Relaxed structures from a DFT study of these cases:
- an O vacancy with added 2 F near the interface of amorphous Al2O3 on amorphous InGaZnO4
- an O vacancy near the interface of amorphous Al2O3 on amorphous InGaZnO4

They can include metastable forms and reference structures, such as a clean host or a free molecule. Learned potentials proposed many of the starting structures, and made any amorphous part.

A periodic cell (Al52F2Ga20In20O157Zn20, charge +3, net moment 1 μB), relaxed in r2SCAN:
271
Lattice="11 0 0 0 11 0 0 0 25.6374" pbc="T T T"
Ga 8.271 3.684 0.114
O 7.597 9.431 0.241
O 0.287 9.869 0.243
In 2.587 3.957 0.48
O 5.676 7.081 0.532
Zn 3.513 0.54 0.723
Zn 6.897 0.125 0.836
Ga 5.688 5.227 1.109
In 3.582 7.483 1.136
O 1.402 7.7 1.14
In 9.452 9.061 1.051
O 5.868 3.191 1.161
O 8.972 5.194 1.178
In 10.994 6.112 1.22
O 3.84 5.36 1.36
Zn 0.114 2.86 1.592
O 9.159 2.995 1.616
O 3.348 9.775 1.592
O 0.268 0.948 1.68
O 2.997 2.199 1.659
Zn 1.474 9.628 1.847
O 0.948 4.453 2.208
O 5.74 0.28 2.402
O 8.738 10.603 2.413
O 9.642 7.491 2.512
Ga 5.825 2.123 2.598
O 6.397 5.551 2.864
Ga 10.319 0.267 3.091
Zn 8.419 5.827 3.053
O 4.327 7.691 3.103
Ga 2.842 2.047 3.474
O 0.364 9.71 3.468
In 4.251 9.881 3.515
Zn 8.915 2.896 3.579
O 7.267 2.03 3.712
O 1.056 6.709 3.673
O 4.612 2.685 3.898
Zn 4.987 4.713 3.997
Ga 1.344 4.872 3.999
Ga 10.73 7.954 3.967
O 2.864 0.359 4.128
In 7.353 10.919 4.152
O 9.385 4.577 4.292
Zn 2.875 7.116 4.281
In 6.03 7.333 4.338
O 1.636 3.017 4.421
O 10.129 1.476 4.458
O 6.003 9.395 4.511
O 3.207 5.197 4.587
O 7.935 6.884 4.993
Zn 1.568 10.197 5.022
O 2.93 8.841 5.103
O 6.179 4.224 5.529
O 8.778 10.086 5.453
Ga 5.625 2.454 5.571
Zn 0.132 3.006 5.718
O 10.639 8.133 5.758
O 6.542 0.94 5.91
O 0.847 4.96 5.915
In 8.299 4.98 6.005
O 5.027 6.829 6.137
In 2.767 4.122 6.444
In 9.755 0.596 6.458
O 4.063 2.373 6.614
In 8.662 8.262 6.591
O 0.817 10.799 6.714
Zn 0.267 6.57 6.771
In 3.854 8.323 6.922
O 9.664 2.691 6.991
Zn 2.659 0.972 7.122
O 1.454 2.613 7.262
O 4.106 10.428 7.285
Zn 5.64 5.421 7.381
O 9.384 6.323 7.41
O 1.725 7.729 7.593
In 6.31 10.837 7.627
O 7.393 4.454 7.809
O 7.019 8.834 7.767
Ga 0.797 9.339 7.884
O 8.395 0.446 8.082
O 3.991 4.547 8.089
In 8.035 2.566 8.487
O 6.026 1.899 8.63
Ga 4.362 2.73 8.59
O 10.091 9.079 8.593
In 0.187 3.098 8.862
Zn 8.468 5.554 9.046
O 4.17 8.346 9.03
O 3.288 1.188 9.112
Ga 3.845 10.247 9.192
O 5.944 6.146 9.266
O 1.927 9.802 9.338
O 10.913 1.137 9.515
Zn 2.258 7.668 9.559
In 6.293 8.188 9.638
O 9.362 3.821 9.676
O 5.672 10.395 9.766
In 9.328 10.916 9.905
Zn 1.61 0.557 10.109
O 1.59 3.94 10.14
Ga 9.983 7.931 10.118
O 8.312 7.114 10.228
Ga 4.692 5.3 10.294
O 0.5 6.974 10.343
O 4.484 3.443 10.412
Zn 6.065 1.232 10.527
O 8.015 1.462 10.54
O 3.201 6.43 10.734
Ga 2.851 3.038 11.251
O 9.766 9.414 11.272
In 1.344 5.492 11.596
O 2.209 1.394 11.7
In 9.006 2.856 11.686
O 3.378 9.343 11.814
Ga 4.247 7.525 11.949
O 5.902 8.504 11.943
O 5.43 5.933 11.99
Zn 7.514 6.323 11.959
O 5.172 1.222 12.204
O 10.881 3.35 12.357
O 8.155 4.601 12.418
Zn 4.97 10.332 12.399
O 2.788 4.26 12.61
O 10.166 1.162 12.755
Ga 1.012 1.231 13.056
Ga 9.787 8.944 13.057
O 8.299 7.774 13.207
O 0.53 8.218 13.331
Ga 2.273 9.068 13.294
Zn 4.358 4.935 13.425
O 0.37 5.527 13.476
O 3.248 7.3 13.458
Ga 5.901 2.042 13.634
O 7.764 2.178 13.637
Ga 6.688 8.462 13.753
O 1.517 10.691 13.89
O 5.868 3.847 13.994
Al 7.736 4.06 14.044
Al 0.059 3.906 14.123
O 6.236 10.208 14.057
O 1.02 2.437 14.382
Al 0.581 6.894 14.528
O 9.519 10.005 14.524
In 9.293 1.151 14.795
O 9.403 3.657 14.861
O 7.492 5.567 15.036
O 3.108 9.193 15.079
O 5.752 7.608 15.206
O 5.323 1.474 15.333
Al 3.605 7.473 15.297
O 4.126 5.697 15.367
O 10.195 7.242 15.536
O 1.926 6.711 15.604
Al 1.958 10.413 15.63
Al 6.176 10.953 15.656
Al 5.839 5.719 15.803
O 3.069 3.416 15.871
O 0.638 4.266 15.961
Al 8.642 6.52 16.035
Al 9.85 8.998 15.967
Al 1.444 2.501 16.117
Al 2.408 5.045 16.09
O 7.823 0.367 16.204
O 2.278 0.966 16.31
O 8.212 8.294 16.315
O 0.468 9.668 16.349
Al 4.624 2.787 16.377
O 10.579 1.882 16.562
Al 9.864 3.598 16.682
O 5.777 4.122 16.749
O 5.529 9.758 16.786
Al 6.548 8.253 16.898
O 8.995 5.178 17.177
O 8.131 2.836 17.284
O 6.708 6.422 17.329
O 3.916 7.632 17.298
Al 7.317 4.357 17.57
O 2.728 10.118 17.716
Al 7.924 1.171 17.782
Al 4.197 9.279 17.84
O 4.346 1.921 17.87
O 2.326 5.244 17.868
Al 2.679 1.034 18.126
O 1.594 2.577 18.079
Al 0.971 9.558 18.057
Al 2.733 6.853 18.396
O 10.43 3.61 18.495
O 1.298 7.86 18.478
O 10.172 9.113 18.549
Al 10.922 1.787 18.601
O 6.519 0.516 18.654
O 6.785 8.521 18.689
O 0.89 0.181 18.834
O 9.335 0.848 18.788
Al 1.213 4.246 18.853
Al 7.237 6.808 19.11
O 7.464 4.779 19.28
Al 9.409 4.98 19.305
O 8.986 6.802 19.317
Al 10.676 7.474 19.277
Al 5.161 1.538 19.406
O 0.15 5.707 19.59
O 4.589 9.35 19.644
Al 9.492 10.32 19.653
O 3.418 0.918 19.848
Al 6.416 9.976 19.768
O 3.501 6.682 19.965
O 0.504 1.922 20.427
O 6.055 2.813 20.358
O 6.036 6.448 20.358
O 2.037 4.148 20.458
O 8.013 10.125 20.529
Al 1.014 0.209 20.708
Al 6.166 4.649 20.717
Al 4.848 7.748 20.71
O 5.613 0.377 20.919
O 0.097 8.036 20.931
O 2.191 9.824 20.905
Al 3.851 10.563 20.935
O 9.576 4.368 20.957
O 10.482 10.374 21.076
Al 2.972 5.483 21.247
Al 1.394 2.897 21.545
O 4.553 4.58 21.541
O 6.153 8.788 21.527
Al 10.969 5.479 21.591
Al 6.485 1.769 21.761
O 1.5 6.466 21.782
Al 1.702 8.287 21.795
O 3.606 8.012 22.059
Al 7.611 9.534 22.134
O 8.178 2.149 22.327
O 7.182 4.761 22.282
Al 8.758 3.892 22.401
O 1.009 0.491 22.545
O 2.785 2.349 22.518
O 0.438 3.927 22.59
O 9.851 6.104 22.792
O 3.908 10.818 22.797
Al 10.643 10.225 22.87
Al 4.062 3.518 22.962
O 9.102 9.069 22.966
O 5.558 2.392 23.139
F 2.882 4.933 23.077
O 7.072 10.967 23.182
Al 2.509 0.79 23.332
O 0.836 8.899 23.321
F 5.155 6.428 23.562
Al 6.77 5.684 23.692
Al 9.37 7.457 23.683
Al 4.143 7.943 23.68
Al 8.375 1.154 23.808
Al 5.369 10.754 23.794
O 9.937 0.398 24.174
O 9.28 3.807 24.16
O 7.63 7.146 24.151
Al 0.077 3.933 24.29
O 5.395 9.035 24.279
O 4.09 3.41 24.765
O 2.846 7.915 24.787
O 2.136 0.493 24.988
Al 5.668 2.545 25.031
Al 1.053 8.344 25.032
O 6.692 4.613 25.087
O 7.527 1.899 25.2
O 0.965 5.104 25.247
O 10.277 7.595 25.22
Al 6.625 8.167 25.227
O 5.212 0.727 25.274
O 0.487 2.522 25.265
Al 0.398 0.705 25.459

A periodic cell (Al52F2Ga20In20O157Zn20, charge +4), relaxed in r2SCAN:
271
Lattice="11 0 0 0 11 0 0 0 25.6374" pbc="T T T"
Ga 8.204 3.711 0.345
O 7.563 9.446 0.294
O 0.273 9.882 0.264
In 2.543 3.911 0.475
O 5.606 7.113 0.538
Zn 6.911 0.222 0.712
Zn 3.525 0.517 0.684
Ga 5.651 5.255 1.093
In 3.523 7.461 1.136
O 1.362 7.682 1.143
In 9.417 9.085 1.104
O 5.931 3.226 1.185
O 8.889 5.29 1.152
In 10.905 6.105 1.168
O 3.8 5.335 1.356
O 3.337 9.774 1.605
O 3.095 2.178 1.663
O 9.098 2.721 1.667
Zn 0.017 2.857 1.671
O 0.395 0.936 1.764
Zn 1.46 9.615 1.863
O 0.893 4.471 2.21
O 5.82 0.295 2.39
O 8.787 10.612 2.49
Ga 5.792 2.129 2.598
O 9.641 7.512 2.56
O 6.356 5.561 2.885
Zn 8.415 5.813 3.007
Ga 10.37 0.279 3.129
O 4.296 7.673 3.116
Ga 2.837 2.016 3.458
O 0.396 9.704 3.523
In 4.273 9.873 3.497
Zn 8.857 2.85 3.57
O 1.059 6.713 3.763
O 7.141 2.117 3.873
O 4.587 2.704 3.913
Zn 4.955 4.702 3.985
Ga 1.321 4.863 3.998
Ga 10.727 7.963 4
In 7.36 10.915 4.148
O 2.918 0.356 4.19
O 9.356 4.545 4.266
Zn 2.874 7.111 4.31
In 6.03 7.314 4.329
O 1.625 3.001 4.384
O 10.106 1.466 4.513
O 6.02 9.371 4.478
O 3.189 5.187 4.613
O 7.926 6.867 5.03
Zn 1.607 10.186 5.049
O 2.959 8.826 5.144
Ga 5.691 2.414 5.519
O 8.759 10.06 5.491
O 6.147 4.244 5.597
Zn 0.138 2.931 5.69
O 10.631 8.115 5.809
O 6.537 0.871 5.947
O 0.833 4.9 5.938
In 8.338 4.973 5.992
O 5.04 6.808 6.16
In 2.778 4.07 6.436
In 9.755 0.548 6.502
O 4.121 2.355 6.624
In 8.643 8.242 6.61
O 0.817 10.756 6.737
Zn 0.284 6.534 6.762
O 9.694 2.658 7.034
In 3.858 8.284 6.961
Zn 2.715 0.922 7.107
O 1.485 2.535 7.218
Zn 5.676 5.362 7.337
O 4.112 10.375 7.343
O 9.398 6.287 7.422
O 1.728 7.685 7.622
In 6.321 10.803 7.67
O 7.425 4.438 7.81
O 7.004 8.794 7.8
Ga 0.781 9.294 7.893
O 8.406 0.408 8.139
O 4.014 4.528 8.106
In 8.065 2.53 8.533
Ga 4.385 2.677 8.578
O 10.083 9.052 8.629
O 6.056 1.867 8.658
In 0.203 3.064 8.809
O 3.293 1.147 9.121
Zn 8.521 5.513 9.052
O 4.154 8.297 9.092
O 5.915 6.107 9.213
Ga 3.836 10.209 9.256
O 1.911 9.754 9.362
O 10.9 1.134 9.546
Zn 2.219 7.627 9.592
O 9.391 3.808 9.671
In 6.304 8.153 9.668
O 5.67 10.362 9.81
O 1.632 3.921 10.049
In 9.332 10.903 9.982
Zn 1.6 0.527 10.092
Ga 4.597 5.254 10.176
O 8.299 7.065 10.233
Ga 9.964 7.922 10.153
O 4.49 3.395 10.395
O 0.47 6.942 10.361
Zn 6.09 1.231 10.551
O 8.037 1.48 10.586
O 3.158 6.384 10.736
Ga 2.842 3.014 11.195
O 9.736 9.375 11.325
In 1.162 5.373 11.602
O 2.146 1.412 11.674
In 9.151 2.796 11.742
O 3.414 9.333 11.781
O 5.415 5.861 11.91
Ga 4.236 7.491 11.918
O 5.928 8.415 11.941
Zn 7.533 6.304 11.976
O 5.194 1.196 12.216
O 10.884 3.726 12.287
O 8.155 4.565 12.39
Zn 5.014 10.296 12.398
O 2.813 4.264 12.55
O 10.131 1.074 12.769
Ga 0.955 1.23 13.04
Ga 9.81 8.96 13.139
O 8.331 7.742 13.233
Ga 2.311 9.096 13.28
Zn 4.372 4.929 13.377
O 0.566 8.288 13.397
O 3.293 7.322 13.463
Ga 5.932 2.034 13.63
O 0.541 5.648 13.622
O 7.79 2.196 13.701
Ga 6.724 8.436 13.777
O 5.889 3.861 13.924
O 1.6 10.743 13.868
O 6.266 10.188 14.032
Al 0.075 4.023 14.104
Al 7.773 4.066 14.051
O 1.04 2.532 14.288
O 9.524 9.944 14.645
Al 0.648 7.017 14.651
In 9.297 1.064 14.783
O 9.436 3.776 14.834
O 7.49 5.586 15.013
O 3.182 9.227 15.047
O 5.742 7.602 15.2
O 5.326 1.468 15.317
O 4.147 5.689 15.306
Al 3.678 7.502 15.297
Al 2.031 10.451 15.602
Al 6.18 10.938 15.639
O 2.005 6.782 15.701
O 10.249 7.265 15.671
O 3.089 3.421 15.821
Al 5.846 5.71 15.798
O 0.676 4.28 15.998
Al 8.665 6.518 16.017
Al 1.442 2.533 16.062
Al 2.458 5.064 16.075
O 7.814 0.346 16.194
Al 9.869 9.011 16.165
O 2.3 1.017 16.275
O 8.185 8.258 16.318
O 0.569 9.668 16.307
O 10.578 1.882 16.44
Al 4.619 2.768 16.374
Al 9.845 3.576 16.648
O 5.786 4.097 16.694
O 5.541 9.751 16.764
Al 6.526 8.226 16.903
O 8.115 2.822 17.234
O 8.968 5.161 17.166
O 6.658 6.389 17.338
O 3.967 7.649 17.302
Al 7.295 4.335 17.576
O 2.796 10.191 17.669
Al 7.903 1.164 17.76
Al 4.228 9.296 17.847
O 4.356 1.961 17.898
O 2.479 5.218 17.854
O 1.573 2.586 18.049
Al 1.07 9.617 18.005
Al 2.7 1.085 18.115
O 10.155 9.128 18.343
Al 2.761 6.86 18.377
O 10.372 3.542 18.473
O 1.395 7.974 18.535
O 6.503 0.512 18.627
Al 10.915 1.785 18.614
O 9.341 0.817 18.721
Al 1.209 4.279 18.744
O 6.732 8.5 18.689
O 0.892 0.19 18.808
O 0.166 5.771 19.021
Al 9.452 5.058 19.124
Al 7.202 6.787 19.107
Al 10.689 7.496 19.096
O 8.965 6.87 19.209
O 7.484 4.779 19.279
Al 5.175 1.542 19.448
O 4.555 9.331 19.644
Al 9.485 10.286 19.585
O 3.381 0.929 19.847
Al 6.391 9.973 19.762
O 3.48 6.66 19.984
O 0.444 1.901 20.413
O 6.122 2.771 20.413
O 1.886 4.194 20.44
O 6.015 6.42 20.375
O 8.012 10.111 20.475
Al 0.988 0.197 20.688
Al 4.839 7.743 20.726
Al 6.221 4.6 20.771
O 5.584 0.351 20.868
O 9.709 4.789 20.869
O 10.968 7.734 20.86
O 2.139 9.791 20.853
Al 3.818 10.557 20.911
O 10.466 10.321 21.024
Al 2.956 5.414 21.23
Al 1.234 2.952 21.546
O 4.548 4.547 21.546
O 6.166 8.78 21.501
Al 10.817 6.033 21.576
Al 1.649 8.283 21.75
Al 6.6 1.688 21.842
O 1.554 6.442 21.842
O 3.589 8.059 22.048
Al 7.583 9.627 22.123
O 8.308 2.294 22.287
O 7.31 4.81 22.28
Al 9.046 4.055 22.373
O 0.977 0.443 22.511
O 2.668 2.376 22.497
O 0.057 3.675 22.636
O 3.868 10.85 22.757
Al 4.032 3.464 22.945
Al 10.591 10.258 22.861
O 6.982 0.1 23.008
F 2.784 4.833 23.037
O 9.799 6.045 23.013
O 9.052 9.107 22.991
O 5.557 2.407 23.122
Al 2.462 0.799 23.297
O 0.75 8.856 23.276
F 5.13 6.451 23.54
Al 6.757 5.682 23.684
Al 4.123 7.989 23.674
Al 5.355 10.822 23.737
Al 9.275 7.508 23.775
Al 8.703 1.703 23.924
O 10.006 0.517 24.215
O 7.564 7.17 24.188
O 9.249 3.546 24.328
O 5.381 9.091 24.256
Al 0.052 3.86 24.365
O 4.065 3.4 24.757
O 2.813 7.956 24.777
O 2.139 0.465 24.959
Al 5.679 2.586 25.004
Al 1.019 8.365 25.026
O 6.647 4.615 25.08
O 5.189 0.758 25.246
O 7.483 1.908 25.222
O 0.922 5.111 25.216
O 10.234 7.652 25.256
Al 6.569 8.211 25.25
O 0.611 2.538 25.387
Al 0.446 0.707 25.52

A periodic cell (Al52F2Ga20In20O157Zn20), relaxed in HSE06:
271
Lattice="11 0 0 0 11 0 0 0 25.6374" pbc="T T T"
O 7.575 9.434 0.295
O 0.248 9.871 0.255
Ga 8.225 3.69 0.404
In 2.551 3.903 0.473
O 5.614 7.13 0.503
Zn 6.853 0.205 0.62
Zn 3.566 0.506 0.672
Ga 5.662 5.271 1.078
O 8.906 5.293 1.122
In 10.902 6.08 1.129
In 3.53 7.473 1.103
O 1.36 7.659 1.088
In 9.416 9.053 1.122
O 5.967 3.22 1.19
O 3.808 5.357 1.29
O 3.09 2.177 1.636
O 3.333 9.732 1.557
O 9.066 2.622 1.674
Zn 10.972 2.834 1.668
O 0.4 0.905 1.771
Zn 1.463 9.602 1.828
O 5.67 0.284 2.201
O 0.892 4.444 2.19
O 9.698 7.474 2.542
Ga 5.817 2.061 2.564
O 8.855 10.481 2.62
O 6.373 5.582 2.857
Zn 8.438 5.75 2.979
O 4.359 7.689 3.072
Ga 10.423 0.249 3.171
Ga 2.888 1.982 3.431
In 4.339 9.87 3.413
O 0.463 9.668 3.518
Zn 8.844 2.774 3.586
O 1.161 6.691 3.704
O 7.153 1.924 3.833
O 4.637 2.641 3.888
Zn 5.046 4.651 4.009
Ga 1.391 4.84 3.954
Ga 10.813 7.907 3.961
O 2.953 0.302 4.111
O 9.279 4.486 4.285
Zn 2.969 7.084 4.308
In 6.076 7.34 4.318
In 7.525 10.869 4.319
O 1.679 2.964 4.354
O 6.107 9.403 4.362
O 10.118 1.404 4.565
O 3.25 5.14 4.568
Zn 1.682 10.122 5.036
O 7.941 6.898 5.058
O 3.063 8.801 5.151
Ga 5.744 2.348 5.52
O 6.218 4.151 5.535
Zn 0.134 2.876 5.656
O 10.694 8.044 5.748
O 8.839 10.072 5.728
O 0.863 4.847 5.858
In 8.265 4.991 5.985
O 6.68 0.886 6.062
O 5.098 6.803 6.125
In 2.799 3.971 6.34
O 4.154 2.268 6.567
Zn 0.337 6.477 6.725
In 8.762 8.194 6.696
O 0.923 10.684 6.75
In 9.867 0.482 6.789
In 3.946 8.272 6.964
Zn 2.775 0.876 7.105
O 9.753 2.571 7.107
O 1.505 2.492 7.182
O 4.232 10.357 7.339
Zn 5.645 5.36 7.397
O 9.447 6.228 7.386
O 1.822 7.614 7.609
O 7.44 4.425 7.817
O 7.069 8.778 7.839
In 6.453 10.804 7.784
Ga 0.881 9.212 7.894
O 3.988 4.458 7.976
O 8.476 0.403 8.416
Ga 4.399 2.695 8.54
O 10.179 8.886 8.509
In 8.08 2.556 8.553
O 6.069 1.894 8.673
In 0.258 3.036 8.795
Zn 8.564 5.522 9.033
O 3.344 1.144 9.096
O 4.237 8.295 9.07
Ga 3.911 10.186 9.22
O 5.927 6.082 9.294
O 1.997 9.726 9.345
O 10.963 1.062 9.441
Zn 2.27 7.556 9.588
O 9.468 3.825 9.657
In 6.324 8.116 9.668
O 5.696 10.391 9.875
O 1.636 3.942 10.024
Zn 1.671 0.508 10.052
Ga 9.993 7.951 10.12
O 8.335 7.077 10.236
In 9.395 0.198 10.439
O 4.485 3.424 10.379
Ga 4.707 5.278 10.381
O 0.486 6.956 10.431
Zn 6.045 1.327 10.576
O 7.975 1.712 10.682
O 3.217 6.393 10.785
Ga 2.826 3.054 11.187
O 9.743 9.375 11.328
O 2.143 1.429 11.642
In 1.17 5.359 11.639
In 9.175 3.039 11.717
O 3.41 9.332 11.836
O 5.43 5.913 12.047
Zn 7.528 6.361 11.998
Ga 4.233 7.499 11.992
O 5.921 8.447 11.987
O 5.206 1.216 12.271
O 10.985 3.659 12.304
Zn 5.024 10.315 12.37
O 10.089 1.014 12.523
O 8.119 4.628 12.457
O 2.789 4.244 12.564
Ga 0.897 1.26 12.957
Ga 9.803 8.963 13.153
O 8.312 7.795 13.266
Ga 2.289 9.094 13.306
Zn 4.33 4.887 13.448
O 0.536 8.291 13.447
O 3.248 7.343 13.512
O 0.475 5.649 13.644
Ga 5.942 2.03 13.697
O 7.799 2.194 13.761
Ga 6.691 8.458 13.806
O 1.546 10.762 13.826
O 5.873 3.836 14.021
Al 0.062 3.999 14.101
Al 7.738 4.077 14.084
O 6.258 10.209 14.078
O 0.843 2.402 14.351
O 9.529 10.003 14.64
Al 0.602 7.001 14.679
In 9.305 1.11 14.785
O 9.417 3.774 14.852
O 7.468 5.597 15.053
O 3.107 9.242 15.087
O 5.716 7.609 15.223
Al 3.612 7.509 15.331
O 5.319 1.464 15.379
O 4.111 5.701 15.358
Al 1.952 10.483 15.561
O 1.954 6.766 15.731
O 10.2 7.295 15.694
Al 6.182 10.946 15.682
O 3.056 3.408 15.81
Al 5.817 5.708 15.813
O 0.664 4.261 15.985
Al 1.395 2.517 16.078
Al 2.428 5.052 16.096
Al 8.617 6.545 16.071
O 7.819 0.354 16.22
Al 9.832 9.046 16.174
O 2.26 1.009 16.292
O 8.145 8.301 16.32
O 0.526 9.701 16.318
Al 4.593 2.784 16.396
O 10.525 1.881 16.514
Al 9.82 3.582 16.663
O 5.745 4.12 16.756
O 5.509 9.756 16.78
Al 6.487 8.232 16.913
O 8.955 5.162 17.172
O 8.081 2.839 17.251
O 6.665 6.401 17.337
O 3.92 7.66 17.309
Al 7.279 4.354 17.592
O 2.765 10.211 17.724
Al 7.884 1.181 17.779
Al 4.187 9.304 17.85
O 4.315 1.977 17.92
O 2.448 5.216 17.866
Al 1.042 9.635 18.013
Al 2.666 1.089 18.13
O 1.55 2.596 18.051
O 10.125 9.163 18.345
Al 2.716 6.862 18.394
O 10.364 3.572 18.48
O 1.357 7.99 18.532
O 6.472 0.528 18.625
Al 10.887 1.807 18.612
O 6.68 8.495 18.691
O 0.841 0.203 18.818
O 9.305 0.856 18.758
Al 1.182 4.295 18.776
Al 9.45 5.087 19.134
O 0.162 5.8 19.07
Al 7.191 6.796 19.117
Al 10.652 7.529 19.133
O 8.94 6.879 19.158
O 7.472 4.79 19.288
Al 5.144 1.543 19.461
O 4.524 9.343 19.639
Al 9.48 10.319 19.6
Al 6.354 9.973 19.772
O 3.35 0.928 19.858
O 3.477 6.663 19.968
O 0.453 1.932 20.405
O 6.101 2.787 20.41
O 6.019 6.427 20.385
O 7.989 10.109 20.442
O 1.893 4.197 20.454
Al 0.95 0.228 20.701
Al 4.824 7.74 20.706
Al 6.206 4.622 20.782
O 2.077 9.793 20.843
O 5.554 0.368 20.865
O 9.719 4.797 20.864
O 10.852 7.815 20.867
Al 3.766 10.532 20.9
O 10.403 10.438 21.057
Al 2.922 5.456 21.248
Al 10.817 6.108 21.493
O 6.151 8.81 21.469
Al 1.228 2.966 21.553
O 4.534 4.574 21.555
Al 1.533 8.258 21.688
Al 6.601 1.716 21.834
O 1.54 6.452 21.834
O 3.588 8.091 22.013
Al 7.575 9.636 22.089
O 8.301 2.332 22.291
O 7.305 4.827 22.285
Al 9.074 4.116 22.373
O 0.974 0.453 22.523
O 2.663 2.377 22.505
O 0.028 3.611 22.657
O 3.838 10.844 22.736
Al 4.02 3.479 22.942
Al 10.567 10.28 22.856
O 6.974 0.113 22.962
O 9.801 6.038 22.976
O 9.021 9.119 22.988
O 5.553 2.435 23.099
F 2.782 4.814 23.055
Al 2.454 0.804 23.303
O 0.709 8.865 23.265
F 5.133 6.485 23.531
Al 4.11 8.028 23.632
Al 6.749 5.686 23.689
Al 9.287 7.507 23.736
Al 5.348 10.833 23.664
Al 8.721 1.754 23.919
O 9.994 0.533 24.212
O 7.572 7.171 24.165
O 5.393 9.11 24.221
O 9.246 3.555 24.357
Al 0.049 3.829 24.369
O 4.07 3.396 24.755
O 2.816 7.991 24.75
O 2.135 0.458 24.963
Al 5.695 2.607 24.979
Al 1.005 8.365 24.999
O 6.632 4.616 25.077
O 5.172 0.772 25.155
O 7.469 1.904 25.185
O 0.932 5.07 25.212
O 10.225 7.649 25.232
Al 6.577 8.219 25.213
O 0.597 2.515 25.396
Al 0.442 0.695 25.526
